Relaxed surfaces of HfWRe2N6 (C2221)

Miller indices refer to the conventional cell with roughly a = 4.9 Å, b = 8.5 Å, c = 10.9 Å. A slab's termination, or an adsorbate's site, needn't be the most stable one. Unless it was free, the lattice is the bulk crystal's, which may come from another functional.

A (001) slab (4 Hf, 24 N, 8 Re and 4 W atoms), relaxed in r2SCAN:
40
Lattice="4.8977 0 0 0 8.4999 0 0 0 25.8711" pbc="T T F"
Hf 4.861 5.661 7.798
N 0.792 4.263 8.916
N 3.262 5.679 8.948
N 0.808 7.058 8.907
N 0.818 1.437 8.992
N 3.273 2.833 9.011
N 3.297 8.484 8.995
W 1.644 0.03 10.162
Re 4.082 1.407 10.206
Re 1.651 2.815 10.179
Re 1.636 5.658 10.228
Re 4.085 7.115 10.246
W 4.055 4.226 10.26
N 0.817 1.437 11.471
N 3.272 2.81 11.5
N 0.827 4.227 11.463
N 3.251 5.696 11.493
N 0.847 7.088 11.454
N 3.255 8.488 11.487
Hf 0.026 2.838 12.926
Hf 2.422 7.088 12.945
N 4.095 1.446 14.378
N 1.602 2.838 14.417
N 4.092 4.238 14.384
N 1.632 5.687 14.4
N 4.074 7.06 14.371
N 1.622 8.477 14.408
Re 0.812 1.408 15.643
Re 3.261 2.865 15.625
W 3.291 8.476 15.611
W 0.805 4.28 15.71
Re 3.264 5.656 15.665
Re 0.798 7.065 15.692
N 4.085 1.429 16.923
N 4.05 4.234 16.876
N 1.631 5.687 16.879
N 4.074 7.083 16.86
N 1.657 0.013 16.955
N 1.64 2.808 16.965
Hf 2.486 1.411 18.073

A (001) slab (2 Hf, 12 N, 4 Re and 2 W atoms), relaxed in r2SCAN with the first 10 atoms held:
20
Lattice="4.8977 0 0 2.4488 4.2499 0 0 0 24.4153" pbc="T T F"
W 1.626 0 10.218
Re 4.091 1.407 10.217
Re 1.642 2.843 10.218
N 5.711 1.441 11.48
N 3.284 2.818 11.477
N 5.713 4.237 11.479
Hf 4.898 2.842 12.936
N 4.084 1.441 14.391
N 6.511 2.818 14.394
N 4.082 4.237 14.392
Hf 2.458 1.427 7.703
N 3.255 0.017 8.917
N 0.841 1.428 8.92
N 3.272 2.822 8.92
W 3.266 0.008 15.718
Re 0.82 1.401 15.661
Re 3.244 2.834 15.66
N 4.094 1.448 16.823
N 1.631 2.802 16.828
N 4.049 4.237 16.828

A (113) slab (8 Hf, 48 N, 16 Re and 8 W atoms), relaxed in r2SCAN with the first 34 atoms held:
80
Lattice="4.905 0 0 2.4306 16.7408 0 0 0 25.6528" pbc="T T F"
N 0.805 3.024 10.708
Re 1.643 4.899 10.768
N 5.748 6.796 10.807
N 4.081 10.865 11.163
Re 3.262 12.751 11.21
N 4.103 14.641 11.252
Hf 4.888 16.66 11.445
N 3.283 1.92 11.654
Re 4.082 3.829 11.679
N 3.264 5.732 11.713
Hf 2.463 7.745 11.91
N 1.655 9.758 12.105
W 5.717 11.661 12.14
N 6.546 13.554 12.182
N 0.841 0.858 12.559
W 1.648 2.761 12.593
N 0.802 4.644 12.641
N 4.078 8.699 13.011
Re 3.283 10.591 13.053
N 4.062 12.492 13.09
Re 4.103 1.671 13.524
N 5.695 16.538 13.464
N 3.303 3.569 13.562
N 1.636 7.638 13.919
Re 5.721 9.524 13.966
N 1.658 11.414 14.008
Hf 2.442 13.433 14.201
Re 1.637 0.602 14.435
N 3.269 15.434 14.41
N 0.819 2.505 14.469
Hf 4.922 4.518 14.666
N 4.115 6.531 14.861
W 3.272 8.434 14.896
N 4.101 10.327 14.938
N 1.432 2.251 7.393
N 4.136 15.51 7.513
Re 0.942 0.62 7.846
N 3.599 10.023 7.788
N 3.243 6.528 7.972
N 4.084 1.098 8.328
Re 4.06 8.387 8.299
N 6.5 14.209 8.447
Re 5.729 16.05 8.581
Hf 4.952 3.181 8.786
N 0.813 5.174 8.837
N 5.77 8.914 8.883
Re 1.611 7.105 8.982
Hf 4.847 10.994 9.241
N 4.103 12.996 9.313
W 3.241 14.93 9.345
N 1.663 0.198 9.553
N 3.29 4.096 9.778
W 4.095 6.025 9.816
N 3.253 7.999 9.986
N 6.517 11.927 10.238
Re 5.733 13.839 10.296
N 6.543 15.735 10.415
N 5.72 14.408 15.289
N 3.258 1.444 15.395
W 6.525 16.285 15.363
N 1.752 5.304 15.651
Re 5.763 7.3 15.83
N 1.626 9.236 15.879
N 3.287 13.187 16.136
N 0.836 0.351 16.344
Re 4.088 15.161 16.304
Re 3.319 6.269 16.664
N 4.228 4.531 16.808
N 4.153 8.162 16.819
Hf 4.859 10.206 16.879
Re 6.524 14.096 17.119
Hf 2.373 1.342 17.228
N 5.779 12.306 17.248
N 5.681 16.057 17.288
W 1.108 4.8 17.416
N 1.689 6.759 17.71
N 1.79 3.178 17.937
W 4.033 12.819 17.869
N 3.227 14.718 18.144
N 3.599 11.115 18.27

A (023) slab (8 Hf, 48 N, 16 Re and 8 W atoms), relaxed in r2SCAN with the first 32 atoms held:
80
Lattice="4.8977 0 0 2.4488 16.7553 0 0 0 25.6487" pbc="T T F"
N 3.264 12.108 10.798
Re 4.091 14.007 10.759
Hf 2.449 10.101 11.001
W 5.72 6.175 11.225
N 1.635 8.091 11.2
N 1.635 4.26 11.251
Hf 2.449 2.249 11.45
N 3.264 0.243 11.653
N 5.711 13.214 11.742
Re 6.54 15.099 11.692
Re 3.256 7.246 12.139
N 4.062 9.137 12.095
N 4.082 5.367 12.193
N 0.835 1.321 12.574
N 3.284 14.263 12.634
W 4.075 16.17 12.604
N 1.633 10.218 13.015
N 1.614 6.447 13.113
Re 5.704 8.339 13.069
Re 4.091 0.486 13.517
N 3.262 2.371 13.466
N 5.713 15.342 13.555
Hf 4.898 13.335 13.759
N 4.084 7.494 14.008
W 3.271 9.409 13.983
N 4.084 11.325 13.958
Hf 4.898 5.483 14.207
Re 1.642 1.577 14.449
N 0.815 3.477 14.41
N 3.262 16.448 14.5
Re 5.704 10.479 14.896
N 6.511 12.371 14.853
N 3.832 16.698 7.367
N 1.605 3.507 7.491
N 5.639 8.803 7.721
Re 0.874 1.554 7.819
N 5.648 12.301 7.965
N 4.02 1.15 8.286
Re 6.341 10.384 8.276
N 4.088 4.905 8.36
Hf 5.005 6.945 8.435
W 3.239 2.962 8.49
N 3.226 13.735 8.817
Hf 2.488 15.714 8.784
N 3.159 10.019 8.936
Re 4.017 11.812 8.977
Re 0.789 3.992 9.346
N 1.623 5.926 9.303
N 1.651 2.066 9.516
W 6.492 12.873 9.805
N 5.727 14.824 9.777
N 5.629 10.899 10.007
N 4.045 3.241 10.344
Re 3.262 5.123 10.287
N 4.093 7.014 10.255
N 3.257 15.894 10.688
N 1.643 8.604 14.965
N 3.25 4.569 15.257
N 3.28 0.736 15.406
W 4.06 2.663 15.363
N 4.111 13.565 15.676
Re 3.256 11.624 15.835
N 4.064 9.704 15.891
N 5.73 5.763 16.112
N 0.797 1.819 16.339
Re 1.642 3.771 16.303
Hf 2.498 16.577 16.42
W 5.706 12.674 16.693
N 1.642 10.77 16.818
Hf 2.399 8.745 16.898
N 6.484 14.482 16.913
Re 4.064 4.877 17.082
N 3.265 3.049 17.21
N 3.301 6.666 17.287
Re 3.347 14.04 17.384
N 4.074 12.108 17.695
N 3.847 15.657 17.844
W 1.545 6.157 17.867
N 0.75 4.287 18.118
N 5.977 7.853 18.249

A (102) slab (12 Hf, 72 N, 24 Re and 12 W atoms), relaxed in r2SCAN:
120
Lattice="8.4999 0 0 0 14.6331 0 0 0 25.3184" pbc="T T F"
N 6.979 14.28 7.324
W 0.002 0.915 7.643
Re 2.861 1.073 7.689
N 4.239 14.199 7.737
Re 5.547 0.936 7.761
N 8.483 2.87 7.798
N 2.806 3.223 7.839
N 1.474 14.302 7.836
N 5.63 2.905 7.854
N 2.873 7.607 8.1
N 5.806 7.746 8.184
Hf 5.658 12.572 8.191
N 8.485 7.624 8.308
Hf 2.803 5.359 8.354
N 1.512 10.539 8.4
N 4.301 10.849 8.413
N 7.022 10.776 8.381
Re 2.956 9.212 8.827
W 0.016 9.365 8.776
Re 5.594 9.315 8.896
Re 1.38 2.746 9.296
Re 7.069 2.683 9.287
W 4.219 2.764 9.32
N 8.496 1.17 9.588
N 2.784 1.294 9.632
N 7.053 4.753 9.649
N 5.637 1.217 9.663
N 1.405 4.804 9.675
N 4.218 4.827 9.684
Hf 7.195 6.906 9.768
Hf 1.446 14.186 9.949
N 0.038 12.605 10.243
N 5.691 12.624 10.226
N 1.471 9.031 10.262
N 4.267 9.057 10.345
N 7.112 9.05 10.252
N 2.825 12.605 10.291
Re 1.437 11.1 10.514
Re 7.116 11.131 10.5
W 4.246 11.16 10.545
Re 5.658 4.406 11.128
W 8.47 4.367 11.119
Re 2.826 4.401 11.174
N 1.409 2.914 11.366
N 4.247 2.933 11.39
N 7.043 2.899 11.355
N 5.703 6.409 11.487
N 8.48 6.391 11.495
N 2.812 6.429 11.563
Hf 5.636 1.323 11.816
Hf 2.82 8.627 11.871
N 0.011 10.753 11.957
N 2.823 10.764 11.997
N 5.681 10.792 11.957
N 1.438 14.239 12.133
N 4.253 14.277 12.142
N 7.05 14.276 12.108
W 0.009 12.774 12.344
Re 5.656 12.795 12.333
Re 2.842 12.765 12.372
Re 7.092 6.026 12.946
Re 1.406 5.996 12.985
W 4.259 6.017 12.974
N 0.003 4.514 13.177
N 2.8 4.515 13.21
N 5.688 4.552 13.186
N 7.073 8.027 13.321
N 1.431 7.999 13.361
N 4.261 8.038 13.362
Hf 7.07 10.164 13.447
Hf 1.386 2.835 13.502
N 1.453 12.382 13.831
N 4.23 12.401 13.824
N 7.062 12.363 13.755
N 8.497 1.225 13.929
N 5.658 1.244 13.952
N 2.793 1.259 13.963
Re 7.076 14.39 14.145
Re 1.408 14.385 14.191
W 4.22 14.424 14.199
W 8.496 7.631 14.774
Re 2.866 7.66 14.818
Re 5.687 7.691 14.805
N 7.075 6.187 15.028
N 0.017 9.734 14.973
N 1.441 6.167 15.092
N 4.288 6.186 15.075
N 2.862 9.741 15.066
N 5.721 9.76 15.056
Hf 5.696 4.605 15.369
Hf 2.946 11.885 15.551
N 5.655 13.987 15.643
N 8.468 13.965 15.634
N 1.387 2.941 15.655
N 7.034 2.864 15.687
N 4.246 2.988 15.73
N 2.803 14.038 15.67
Re 5.63 1.412 16.022
W 8.469 1.394 15.998
Re 2.819 1.475 16.031
Re 1.344 9.476 16.423
W 4.266 9.426 16.543
Re 7.206 9.579 16.492
N 0.051 7.942 16.905
N 2.772 8.015 16.938
N 5.762 8.252 16.918
N 4.235 11.167 17.011
Hf 7.053 13.432 16.964
Hf 1.408 6.219 17.128
N 1.556 11.045 17.134
N 7.123 11.184 17.218
N 7.055 0.935 17.479
N 1.38 1.253 17.464
N 4.233 1.288 17.52
N 5.724 4.489 17.483
Re 7.111 3.085 17.629
Re 1.297 3.222 17.558
N 8.489 4.592 17.581
W 4.252 3.243 17.675
N 2.729 4.512 17.994

A (011) slab (8 Hf, 48 N, 16 Re and 8 W atoms), relaxed in r2SCAN:
80
Lattice="4.8977 0 0 0 13.7996 0 0 0 27.9326" pbc="T T F"
N 1.413 11.961 7.275
N 0.769 5.351 7.434
Re 1.62 6.719 8.047
N 1.628 1.585 8.11
N 0.793 8.716 8.135
Re 0.91 13.443 8.078
N 3.307 6.096 8.521
Hf 0.079 10.756 8.464
N 4.05 12.904 8.457
W 3.255 0.837 9.002
W 4.104 7.782 9.098
N 4.061 2.74 9.185
N 3.308 9.677 9.267
Hf 4.851 4.694 9.396
N 0.81 6.768 9.841
N 1.665 13.608 9.858
Re 0.799 1.744 10.017
Re 1.675 8.703 10.069
N 1.591 3.656 10.303
N 0.836 10.581 10.349
N 4.061 0.836 10.876
N 3.307 7.756 10.943
Re 3.247 2.708 11.134
Re 4.106 9.627 11.2
N 4.075 4.561 11.433
N 3.289 11.501 11.529
Hf 2.483 13.551 11.809
N 1.622 1.716 11.916
N 0.858 8.633 11.957
W 0.814 3.593 12.243
W 1.654 10.503 12.279
N 1.625 5.475 12.659
N 0.856 12.359 12.654
Hf 2.43 7.477 12.92
N 4.078 2.606 13.031
N 3.274 9.494 13.065
Re 3.248 4.45 13.379
Re 4.112 11.348 13.396
N 4.053 6.3 13.775
N 3.294 13.195 13.765
N 1.604 3.461 14.158
N 0.845 10.364 14.168
Re 1.663 12.212 14.537
Re 0.8 5.31 14.554
N 0.825 0.267 14.868
N 1.629 7.154 14.901
Hf 4.879 2.283 15.013
N 4.074 4.286 15.274
N 3.305 11.201 15.278
W 3.263 6.167 15.69
W 4.103 13.057 15.654
N 3.307 1.128 15.976
N 4.071 8.044 16.016
Hf 0.034 10.009 16.124
N 0.84 12.059 16.404
N 1.627 5.199 16.5
Re 1.657 0.133 16.732
Re 0.798 7.052 16.798
N 0.858 2.005 16.99
N 1.612 8.924 17.057
N 4.04 6.104 17.63
N 3.285 12.978 17.583
Re 4.124 1.058 17.864
Re 3.248 8.017 17.915
N 3.259 2.993 18.091
N 4.114 9.952 18.075
Hf 2.402 5.066 18.537
N 0.859 0.083 18.666
N 1.612 7.02 18.748
W 1.656 1.978 18.835
W 0.806 8.923 18.93
N 0.859 3.664 19.412
N 1.601 10.656 19.475
Hf 2.528 12.804 19.468
N 3.242 1.045 19.797
N 4.077 8.175 19.823
Re 4.069 3.042 19.885
Re 3.358 10.117 19.855
N 3.218 4.41 20.498
N 3.862 11.598 20.658

A (112) slab (8 Hf, 48 N, 16 Re and 8 W atoms), relaxed in r2SCAN with the first 32 atoms held:
80
Lattice="4.905 0 0 -0.0146 13.7918 0 0 0 27.9414" pbc="T T F"
N 0.805 4.972 11.505
N 1.655 11.849 11.528
Hf 2.463 9.838 11.739
N 4.077 0.933 11.947
N 3.264 7.826 11.949
Re 4.082 5.955 12.295
Re 3.283 12.855 12.29
N 4.078 10.992 12.628
N 3.283 4.079 12.652
Hf 2.457 2.077 12.847
N 1.672 0.06 13.061
N 0.802 6.945 13.075
W 1.648 5.09 13.404
Re 0.816 11.991 13.398
N 1.636 10.134 13.729
N 0.841 3.219 13.751
N 3.303 6.076 14.193
N 4.101 12.972 14.19
Re 4.103 4.209 14.534
W 3.272 11.109 14.527
N 3.265 2.36 14.85
N 4.115 9.238 14.873
Hf 0.017 7.227 15.084
N 0.819 5.215 15.293
N 1.617 12.113 15.292
Re 1.637 3.343 15.64
Re 0.838 10.243 15.635
N 0.838 1.468 15.997
N 1.633 8.381 15.973
Hf -0.003 13.257 16.192
N 3.262 4.333 16.42
N 4.117 11.24 16.406
N 3.554 11.31 7.262
N 4.097 4.288 7.503
W 3.296 2.794 8
N 4.156 0.793 8.103
N 3.245 7.94 8.118
Re 4.018 9.811 8.087
N 0.85 10.415 8.518
Hf 4.84 12.567 8.469
N 1.583 3.419 8.564
Re 1.616 8.691 9.035
Re 0.823 1.744 9.076
N 0.845 6.78 9.238
N 1.606 13.634 9.255
Hf 0.029 4.82 9.371
N 4.057 2.782 9.779
N 3.261 9.763 9.823
Re 3.253 0.83 10.049
W 4.106 7.768 10.04
N 3.312 5.872 10.365
N 4.077 12.751 10.357
N 1.63 1.788 10.895
N 0.833 8.705 10.904
Re 1.648 6.825 11.179
W 0.811 13.711 11.192
Re 3.278 9.385 16.739
W 4.108 2.47 16.754
N 3.29 0.597 17.041
N 4.079 7.515 17.019
N 0.87 3.428 17.581
N 1.653 10.348 17.563
Re 1.659 1.524 17.893
W 0.81 8.473 17.868
N 1.667 6.515 18.106
N 0.85 13.334 18.117
Hf 2.52 4.469 18.481
N 3.286 2.519 18.703
N 4.085 9.453 18.67
Re 3.303 7.565 18.843
Re 4.091 0.607 18.894
N 4.081 5.865 19.374
N 3.328 12.675 19.389
Hf 2.4 10.582 19.47
N 0.791 1.417 19.785
N 1.725 8.479 19.79
Re 0.864 6.492 19.865
W 1.582 13.327 19.893
N 1.696 5.102 20.471
N 1.14 11.738 20.643

A (101) slab (10 Hf, 60 N, 20 Re and 10 W atoms), relaxed in r2SCAN:
100
Lattice="8.4999 0 0 0 11.9234 0 0 0 26.6143" pbc="T T F"
N 5.657 6.949 7.42
N 8.454 6.762 7.503
N 1.54 2.568 7.922
N 6.936 3.585 7.969
Hf 7.061 5.623 8.597
W 0.09 8.197 8.561
Re 5.538 8.238 8.58
N 7.036 9.726 8.645
Re 2.814 8.477 8.715
N 4.316 9.905 8.678
N 4.31 1.31 8.778
N 1.488 9.835 8.8
N 7.097 1.196 8.901
W 8.393 2.691 8.929
Hf 5.756 11.535 9.02
Re 2.909 2.645 9.142
Re 5.649 2.651 9.208
N 7.054 7.485 9.776
N 1.371 7.514 9.872
N 4.208 7.563 9.866
N 2.861 4.499 10.042
N 8.468 4.461 9.959
N 5.672 4.509 10.097
Re 7.092 9.367 10.746
Re 1.381 9.359 10.806
W 4.258 9.425 10.796
N 0.042 2.2 10.95
N 0.023 10.861 11.031
N 2.779 10.885 11.035
N 5.696 10.881 10.983
N 2.818 2.164 11.068
Hf 2.836 6.521 11.114
N 5.713 2.199 11.185
Re 1.419 3.686 11.27
W 4.277 3.675 11.349
Re 7.11 3.706 11.325
Hf 1.393 0.573 11.392
N 2.824 8.542 12.019
N 5.677 8.58 12.023
N 8.473 8.553 12.043
N 1.425 5.477 12.315
N 4.253 5.486 12.355
N 7.064 5.518 12.359
Re 2.842 10.358 13.028
Re 5.671 10.367 13.009
W 8.493 10.346 13.056
N 4.262 11.838 13.249
Hf 5.673 1.546 13.307
N 1.419 3.161 13.288
N 7.089 3.182 13.329
Hf 7.062 7.507 13.307
N 7.089 11.833 13.285
N 1.419 11.854 13.326
N 4.262 3.176 13.365
Re 5.671 4.648 13.605
Re 2.842 4.657 13.586
W 8.493 4.668 13.559
N 1.425 9.538 14.299
N 4.253 9.529 14.259
N 7.064 9.496 14.255
N 5.677 6.435 14.592
N 2.824 6.473 14.595
N 8.473 6.462 14.572
Hf 1.393 2.518 15.222
Re 1.419 11.329 15.344
W 4.277 11.34 15.266
Re 7.11 11.308 15.289
N 5.713 0.892 15.429
N 2.818 0.927 15.547
Hf 2.836 8.494 15.5
N 2.779 4.13 15.579
N 5.696 4.134 15.631
N 0.023 4.154 15.583
N 0.042 0.891 15.664
W 4.258 5.59 15.819
Re 1.381 5.655 15.809
Re 7.092 5.648 15.868
N 5.672 10.505 16.517
N 2.861 10.516 16.573
N 1.371 7.501 16.742
N 4.208 7.451 16.748
N 8.468 10.554 16.655
N 7.054 7.529 16.838
Re 5.649 0.44 17.407
Re 2.909 0.446 17.472
Hf 5.756 3.479 17.594
W 8.393 0.4 17.685
N 7.097 1.895 17.713
N 4.31 1.781 17.837
N 1.488 5.18 17.814
N 4.316 5.109 17.936
Re 2.814 6.538 17.9
N 7.036 5.289 17.97
Re 5.538 6.776 18.034
Hf 7.061 9.392 18.017
W 0.09 6.817 18.053
N 6.936 11.43 18.645
N 1.54 0.523 18.693
N 8.454 8.253 19.111
N 5.657 8.065 19.194

A (132) slab (10 Hf, 60 N, 20 Re and 10 W atoms), relaxed in r2SCAN with the first 38 atoms held:
100
Lattice="8.4872 0 0 -0.0084 11.9264 0 0 0 26.6244" pbc="T T F"
N 1.448 3.748 11.232
N 7.088 3.746 11.24
N 4.239 3.76 11.212
Re 0.015 2.271 11.444
Re 2.853 2.263 11.459
W 5.664 2.264 11.459
N 1.416 9.382 11.964
N 4.265 9.37 11.993
N 7.056 9.378 11.971
N 2.836 0.447 12.418
N 5.682 0.433 12.448
N 0.023 0.453 12.408
Re 1.411 7.556 12.943
W 7.088 7.557 12.944
Re 4.25 7.551 12.959
N 0.002 6.062 13.194
N 2.83 6.078 13.152
N 5.677 6.066 13.183
Hf 7.081 4.409 13.312
Hf 5.671 10.366 13.326
N -0.001 2.751 13.447
N 2.849 2.737 13.476
N 5.696 2.739 13.468
W 1.425 1.255 13.694
Re 4.263 1.262 13.68
Re 7.101 1.254 13.694
N 0.026 8.362 14.229
N 2.816 8.369 14.206
N 5.664 8.374 14.2
N 4.262 11.371 14.643
N 1.434 11.351 14.684
N 7.075 11.365 14.653
Re 0.011 6.542 15.194
W 2.849 6.548 15.179
Re 5.659 6.548 15.178
N 1.437 5.057 15.418
N 4.25 5.053 15.429
N 7.078 5.07 15.387
N 4.285 11.03 7.393
N 7.103 11.271 7.517
N 5.668 2.524 8.104
W 7.19 9.78 8.537
Hf 5.729 0.443 8.645
N 2.817 8.205 8.643
N 5.726 8.23 8.605
Re 1.438 9.578 8.63
Re 4.15 9.736 8.553
N 8.41 4.614 8.69
N 0.004 8.127 8.663
Hf 7.012 6.422 8.948
N 2.809 4.709 9.063
N 5.681 4.848 9.087
Re 4.271 3.337 9.261
W 1.415 3.422 9.297
Re 7.007 3.372 9.269
N 2.83 10.456 9.824
N 5.682 10.476 9.76
N 0.02 10.418 9.866
N 1.43 1.502 10.131
N 4.252 1.496 10.141
N 7.066 1.52 10.131
Re 0.007 8.558 10.738
W 2.869 8.566 10.73
Re 5.655 8.585 10.69
N 1.44 7.076 10.949
N 4.257 7.086 10.944
N 7.076 7.092 10.896
Hf 2.887 5.458 11.06
Hf 1.43 11.426 11.114
Hf 1.418 9.333 15.486
Hf 2.845 3.368 15.576
N 1.449 1.741 15.714
N 4.255 1.721 15.705
N 7.064 1.693 15.75
Re 0.014 0.248 15.909
Re 2.868 0.239 15.915
W 5.651 0.178 15.928
N 7.041 7.301 16.517
N 1.437 7.357 16.492
N 4.252 7.358 16.478
N 0.044 10.319 16.796
N 2.799 10.303 16.805
N 5.66 10.23 16.87
Re 1.479 5.525 17.348
Re 4.238 5.507 17.364
W 7.021 5.454 17.461
N 5.872 3.944 17.618
N 2.827 4.184 17.61
Hf 6.821 2.123 17.738
Hf 5.604 8.32 17.917
N 2.824 0.629 17.966
N 8.466 0.708 18.019
W 1.432 11.201 18.025
N 5.66 0.492 18.065
Re 4.126 10.937 18.105
Re 7.177 10.916 18.113
N 0.091 5.225 18.536
N 5.579 6.32 18.557
N 4.255 9.587 19.201
N 7.074 9.561 19.185
